Computed properties of Zn2CdAl2Se6 (P1)

Zn2CdAl2Se6 was modelled from Zn3Al2Se6 (R3; itself a constructed crystal) by replacing 33.3% of the Zn by Cd in an ordered pattern.

r2SCAN: meta-GGA DFT (our DFT code), gave the structure
HSE06: hybrid DFT (our DFT code), at the r2SCAN geometry
PBEsol: plane-wave DFT (our DFT code), relaxed for itself

Computing times, on virtual CPUs of a shared AMD EPYC server
Method | k-points | One run
r2SCAN (our DFT code) | 4×4×4 | 2.8 min on 1 CPU
PBEsol (our DFT code) | 4×4×4 | 1.9 min on 1 CPU
r2SCAN+D4 (our DFT code) | 4×4×4 | 1.7 min on 1 CPU
v2-sregTM (VASP) | 4×4×4 | not given
DD-RSH-CAM (VASP) | 3×3×3 | not given
HSE06 (our DFT code) | 3×3×3 | 74 s on 2 CPUs
One run is the wall time to compute the 11-atom cell from scratch, at fixed geometry with those k-points, plus any analysis of its bands, orbitals and charges, which differs between methods. One run of DD-RSH-CAM (VASP) leaves out the run for its permittivity.

data_Zn2CdAl2Se6
_symmetry_space_group_name_H-M 'P1'
_symmetry_Int_Tables_number 1
_cell_length_a 7.001
_cell_length_b 7.006
_cell_length_c 7.619
_cell_angle_alpha 116.73
_cell_angle_beta 90.11
_cell_angle_gamma 119.86
loop_
_atom_site_label
_atom_site_fract_x
_atom_site_fract_y
_atom_site_fract_z
Al1 0.1578 0.3315 0.4976
Al2 0.4955 0.997 0.506
Cd1 0.688 0.6859 0.9906
Zn1 0.3125 0.0013 0.008
Zn2 0.0113 0.3143 0.9965
Se1 0.2745 0.5833 0.8679
Se2 0.6264 0.2327 0.8789
Se3 0.9732 0.9135 0.8322
Se4 0.7939 0.9397 0.3961
Se5 0.4434 0.2414 0.3882
Se6 0.1358 0.5842 0.3752

At 0 K, r2SCAN finds no imaginary vibration at the zone centre.

Property | r2SCAN | HSE06 | PBEsol
Band gap (eV) | 2.18 | 2.64 | 1.61
Formation energy (eV/atom) | −0.896 | n/a | −0.706
Volume per atom (Å³) | 25.17 | n/a | 24.52
Mean static permittivity | 8.9 | n/a | 9.7
Bulk modulus (GPa) | n/a | n/a | 41
Harmonic-mean electron mass (m_e) | 0.174 | n/a | 0.143

In r2SCAN the valence edge is mainly Se p.